Relaxed surfaces of MgAl2Se4 (I-4)

Miller indices refer to the conventional cell with roughly a = 5.7 Å, c = 10.8 Å. A slab's termination, or an adsorbate's site, needn't be the most stable one. Unless it was free, the lattice is the bulk crystal's, which may come from another functional.

A (101) slab (6 Al, 3 Mg and 12 Se atoms), relaxed in r2SCAN+rVV10 with the first 7 atoms held:
21
Lattice="5.7336 0 0 -2.8668 6.0692 0 0 0 28.1479" pbc="T T F"
Se 1.37 5.347 12.214
Mg 2.867 3.361 12.879
Se 1.342 1.388 13.52
Al 0 5.718 14.142
Se -1.37 3.907 14.901
Al 0 2.007 15.406
Se 4.391 0.094 15.934
Se 4.119 1.97 7.062
Mg 5.465 0.257 8.177
Se 1.368 4.112 8.485
Al 2.959 2.364 8.991
Se 1.561 0.586 9.919
Al -0.021 4.689 10.318
Se 4.387 2.808 10.928
Se 1.335 2.63 17.335
Mg 2.878 0.697 17.873
Se -1.406 4.696 18.578
Al 0.034 2.881 19.306
Al 2.505 5.074 19.944
Se 4.317 1.099 20.038
Se 1.442 3.423 21.124

A (100) slab (8 Al, 4 Mg and 16 Se atoms), relaxed in r2SCAN+rVV10:
28
Lattice="5.7336 0 0 0 10.699 0 0 0 25.9694" pbc="T T F"
Se 4.063 1.247 6.995
Se 1.423 4.062 7.228
Al 2.886 2.608 8.399
Mg 5.412 0.418 8.835
Al 0.342 4.891 9.036
Se 4.247 3.902 10.041
Se 1.341 6.804 10.014
Se 1.553 1.479 10.159
Se 4.213 9.256 10.171
Al 2.827 10.695 11.513
Mg 2.888 5.421 11.586
Al 5.714 8.038 11.582
Se 4.218 1.444 12.847
Se 1.516 9.284 12.931
Se 1.351 3.934 13.039
Se 4.382 6.793 13.122
Mg 5.713 0.071 14.383
Al 2.887 2.688 14.387
Al 0.04 5.345 14.457
Se 4.387 3.906 15.799
Se 1.314 6.829 15.811
Se 4.354 9.252 15.928
Se 1.525 1.455 15.955
Al 2.525 10.24 16.933
Mg 3.188 5.767 17.134
Al 5.715 7.958 17.57
Se 1.444 9.411 18.742
Se 4.538 6.596 18.974

A (211) slab (10 Al, 5 Mg and 20 Se atoms), relaxed in r2SCAN+rVV10 with the first 13 atoms held:
35
Lattice="6.7122 0 0 -0.6343 10.5072 0 0 0 26.6061" pbc="T T F"
Se 3.775 9.545 11.173
Al 5.171 5.18 11.524
Se 2.948 5.952 11.965
Mg 4.263 1.417 12.147
Se 1.828 2.194 12.452
Se 0.522 8.989 12.998
Al 1.815 4.397 13.394
Se 6.224 4.999 13.667
Al 0.907 0.634 14.017
Se 5.397 1.407 14.459
Mg 6.078 7.378 14.641
Se 3.642 8.156 14.945
Se 2.971 4.444 15.492
Se 4.228 0.685 7.567
Se 2.949 7.686 7.86
Se 2 3.791 8.195
Mg 5.12 9.008 8.176
Al 3.849 2.683 8.777
Al 2.485 9.657 9.049
Se 0.253 10.402 9.336
Mg 2.051 5.913 9.53
Se 6.206 6.751 9.955
Se 5.46 3.027 10.466
Al 6.077 8.929 11
Al 3.688 10.335 15.956
Se 1.999 0.453 16.126
Al 2.731 6.596 16.55
Se 0.469 7.369 16.981
Mg 1.96 2.791 17.266
Se 6.23 3.513 17.536
Al 5.706 5.743 17.829
Se 4.768 10.302 18.037
Al 4.76 1.932 18.577
Se 3.74 6.515 18.671
Se 2.908 2.673 19.572

A (103) slab (8 Al, 4 Mg and 16 Se atoms), relaxed in r2SCAN+rVV10 with the first 12 atoms held:
28
Lattice="5.7336 0 0 -2.8668 10.1284 0 0 0 25.8303" pbc="T T F"
Al 2.867 3.216 10.685
Se 1.497 5.115 11.196
Al 2.867 7.064 11.442
Se 1.342 8.88 11.77
Mg 0 0.782 12.199
Se 4.236 2.835 12.614
Se -1.342 6.554 13.217
Al 0 8.476 13.713
Se 1.497 0.246 14.224
Al 2.867 2.195 14.47
Se 1.342 4.012 14.798
Mg 2.867 6.042 15.227
Se 1.377 6.219 7.042
Se 1.749 10.083 7.391
Al 2.448 7.937 8.019
Al -0.253 1.581 8.743
Se 4.208 3.556 8.684
Mg 0.05 5.642 9.078
Se -1.517 7.724 9.579
Se 1.575 1.223 10.156
Se 1.408 8.144 15.617
Se 4.387 1.737 16.233
Al 0.076 3.637 16.858
Se -1.367 5.591 17.251
Al -0.263 7.661 17.25
Mg 2.534 1.337 18.013
Se -1.103 9.177 18.65
Se 1.204 3.256 18.796

A (110) slab (16 Al, 8 Mg and 32 Se atoms), relaxed in r2SCAN+rVV10:
56
Lattice="8.1086 0 0 0 10.699 0 0 0 30.5758" pbc="T T F"
Se 1.875 0.914 6.376
Se 6.115 1.34 7.217
Al 0.093 0.391 7.606
Mg 3.544 1.28 8.177
Se 4.06 3.77 8.895
Al 6.169 2.781 9.153
Se 0.089 3.942 9.173
Se 7.999 9.248 9.159
Se 4.023 9.488 9.243
Al 2.008 8.434 9.719
Mg 4.07 5.083 11.051
Al 8.085 5.23 11.107
Se 1.974 6.649 11.201
Se 6.147 6.662 11.187
Se 2.129 1.296 11.254
Se 5.992 1.468 11.273
Al 4.148 10.675 11.342
Mg 8.013 10.676 11.376
Se 8.101 3.893 13.122
Al 6.065 7.875 13.249
Se 4.048 9.17 13.18
Al 2.004 2.631 13.253
Se 4.057 3.837 13.338
Se 0.01 9.118 13.396
Se 1.899 1.349 15.276
Se 6.201 1.338 15.255
Al 4.057 5.239 15.272
Mg 0.004 5.283 15.27
Se 2.155 6.698 15.3
Se 5.962 6.687 15.321
Mg 4.05 10.632 15.306
Al 8.106 10.589 15.303
Se 4.044 3.768 17.18
Se 8.106 9.187 17.238
Al 6.098 2.526 17.327
Al 2.05 7.981 17.322
Se 0.007 3.821 17.396
Se 4.062 9.242 17.454
Mg 4.15 5.327 19.2
Al 8.015 5.325 19.234
Se 1.926 6.646 19.322
Se 6.171 6.818 19.303
Se 2.08 1.3 19.375
Se 6.016 1.313 19.389
Mg 8.093 10.433 19.525
Al 4.077 10.579 19.469
Al 2.047 3.085 20.857
Se 0.032 4.138 21.332
Se 4.164 3.899 21.417
Al 5.994 8.131 21.423
Se 3.966 9.292 21.403
Se 8.103 9.12 21.681
Mg 0.51 6.63 22.398
Al 3.962 5.74 22.97
Se 6.047 6.689 23.359
Se 2.18 6.263 24.2
